Relaxed surfaces of Rh2Ni3O6 (C2/m)

Miller indices refer to the conventional cell with roughly a = 5.2 Å, b = 9.0 Å, c = 4.9 Å, beta = 110.6°. A slab's termination, or an adsorbate's site, needn't be the most stable one. Unless it was free, the lattice is the bulk crystal's, which may come from another functional.

A (131) slab with NH3 added as an adsorbate (3 H, 1 N, 24 Ni, 48 O and 16 Rh atoms), relaxed in r2SCAN+U with the first 22 atoms held:
92
Lattice="8.9905 0 0 2.9938 11.8751 0 0 0 20.9756" pbc="T T F"
O 6.674 2.013 5.823
O 3.762 8.055 5.811
Rh 5.224 0.699 5.988
Rh 8.252 0.761 6.028
Ni 2.282 3.573 6.045
Rh 2.267 6.677 6.028
Rh 5.28 6.705 6.02
Ni 8.264 9.504 6.035
O 9.544 2.381 6.131
Ni 8.285 3.943 6.094
O 6.657 5.063 6.103
O 9.967 5.06 6.093
O 3.778 5.258 6.141
O 6.575 8.304 6.136
O 9.898 8.261 6.14
Ni 5.24 9.81 6.091
O 3.645 11.034 6.104
O 6.939 10.984 6.051
O 9.768 11.161 6.133
O 3.897 2.315 6.153
Ni 5.346 3.647 6.169
Ni 11.335 9.605 6.165
O 8.371 0.722 8.004
O 5.383 6.637 8.001
O 8.273 9.565 8.046
O 2.288 3.639 8.052
Ni 6.794 5.184 8.113
Ni 9.767 5.207 8.107
O 2.162 6.62 8.063
Ni 3.791 11.128 8.111
Ni 6.767 11.162 8.084
Rh 0.749 2.25 8.157
Rh 3.776 2.24 8.189
O 5.109 3.818 8.209
O 8.387 3.808 8.183
Ni 3.741 5.266 8.181
Rh 6.744 8.186 8.159
Rh 9.766 8.185 8.173
O 5.398 9.756 8.178
O 11.093 9.767 8.216
Ni 9.705 11.211 8.199
O 5.155 0.663 8.261
O 2.272 0.815 8.329
O 8.269 6.748 8.319
O 6.763 5.189 10.134
O 3.762 11.125 10.132
O 9.936 8.109 10.245
Ni 5.289 0.702 10.298
O 0.644 2.19 10.266
O 3.931 2.178 10.269
Rh 5.268 3.749 10.283
Rh 8.287 3.755 10.294
Ni 2.33 6.681 10.273
Ni 8.24 6.753 10.341
O 6.649 8.137 10.267
Rh 5.287 9.693 10.291
Rh 11.258 9.693 10.284
Ni 2.238 0.816 10.353
Ni 8.255 0.787 10.363
O 6.76 2.375 10.405
O 3.889 5.324 10.363
O 9.658 5.298 10.434
Ni 5.291 6.729 10.377
O 3.757 8.289 10.395
O 9.867 11.256 10.35
O 6.63 11.231 10.473
Ni 0.792 2.122 12.35
Ni 3.687 2.344 12.3
O 8.467 3.635 12.317
O 5.143 3.674 12.321
O 2.281 6.681 12.313
O 8.389 6.853 12.344
Ni 9.673 8.285 12.275
O 5.445 9.572 12.316
O 11.134 9.611 12.326
O 5.279 0.739 12.372
O 2.383 0.927 12.366
O 8.085 0.952 12.38
Ni 6.761 2.423 12.405
Rh 9.771 5.233 12.422
Rh 3.797 5.273 12.432
O 5.099 6.885 12.379
Ni 6.804 8.087 12.361
Ni 3.773 8.35 12.403
Rh 6.754 11.164 12.445
Rh 9.797 11.202 12.473
O 2.311 3.903 12.656
O 8.244 9.769 12.675
N 9.849 11.18 14.506
H 9.172 10.483 14.809
H 10.779 10.921 14.82
H 6.612 0.206 14.903

A (131) slab (24 Ni, 48 O and 16 Rh atoms), relaxed in r2SCAN+U with the first 22 atoms held:
88
Lattice="8.9905 0 0 2.9938 11.8751 0 0 0 20.9756" pbc="T T F"
O 6.674 2.013 5.823
O 3.762 8.055 5.811
Rh 5.224 0.699 5.988
Rh 8.252 0.761 6.028
Ni 2.282 3.573 6.045
Rh 2.267 6.677 6.028
Rh 5.28 6.705 6.02
Ni 8.264 9.504 6.035
O 9.544 2.381 6.131
Ni 8.285 3.943 6.094
O 6.657 5.063 6.103
O 9.967 5.06 6.093
O 3.778 5.258 6.141
O 6.575 8.304 6.136
O 9.898 8.261 6.14
Ni 5.24 9.81 6.091
O 3.645 11.034 6.104
O 6.939 10.984 6.051
O 9.768 11.161 6.133
O 3.897 2.315 6.153
Ni 5.346 3.647 6.169
Ni 11.335 9.605 6.165
O 8.363 0.717 8.007
O 5.387 6.64 8
O 8.28 9.571 8.049
O 2.288 3.63 8.051
Ni 6.793 5.182 8.116
Ni 9.765 5.206 8.108
O 2.16 6.619 8.061
Ni 3.788 11.128 8.114
Ni 6.76 11.162 8.084
Rh 0.746 2.248 8.159
Rh 3.777 2.239 8.189
O 5.109 3.817 8.208
O 8.386 3.807 8.184
Ni 3.742 5.268 8.183
Rh 6.743 8.187 8.161
Rh 9.766 8.183 8.175
O 5.393 9.756 8.177
O 11.084 9.775 8.212
Ni 9.698 11.207 8.173
O 5.162 0.651 8.269
O 2.272 0.812 8.331
O 8.269 6.75 8.323
O 6.761 5.186 10.137
O 3.757 11.127 10.136
O 9.932 8.11 10.248
Ni 5.287 0.71 10.296
O 0.647 2.194 10.267
O 3.926 2.18 10.266
Rh 5.267 3.746 10.286
Rh 8.286 3.752 10.3
Ni 2.326 6.68 10.279
Ni 8.239 6.753 10.347
O 6.645 8.137 10.267
Rh 5.284 9.691 10.295
Rh 11.254 9.694 10.288
Ni 2.24 0.817 10.356
Ni 8.268 0.793 10.383
O 6.758 2.368 10.417
O 3.886 5.324 10.354
O 9.656 5.296 10.436
Ni 5.288 6.727 10.379
O 3.746 8.295 10.395
O 9.884 11.248 10.434
O 6.632 11.227 10.48
O 5.272 0.731 12.347
Ni 3.678 2.348 12.303
O 8.465 3.632 12.318
O 5.139 3.674 12.317
O 2.275 6.68 12.314
O 8.382 6.855 12.345
Ni 9.677 8.278 12.297
O 5.448 9.57 12.316
O 11.131 9.604 12.322
O 2.379 0.927 12.36
O 8.079 0.949 12.394
Ni 0.777 2.105 12.371
Ni 6.757 2.416 12.427
Rh 9.767 5.231 12.425
Rh 3.795 5.275 12.434
O 5.094 6.889 12.374
Ni 6.796 8.079 12.368
Ni 3.767 8.357 12.415
Rh 9.772 11.194 12.447
Rh 6.75 11.167 12.452
O 2.314 3.911 12.655
O 8.263 9.803 12.655
